Relaxed crystal structures

ReNi2 (Immm), relaxed in r2SCAN:
{"group": "Immm", "cell": {"a": 2.565, "b": 3.676, "c": 7.489}, "sites": [["Re", "2a", 0, 0, 0], ["Ni", "4i", 0, 0, 0.3336]]}

Ni2Os (Immm), relaxed in r2SCAN:
{"group": "Immm", "cell": {"a": 2.557, "b": 3.636, "c": 7.569}, "sites": [["Os", "2a", 0, 0, 0], ["Ni", "4i", 0, 0, 0.3345]]}
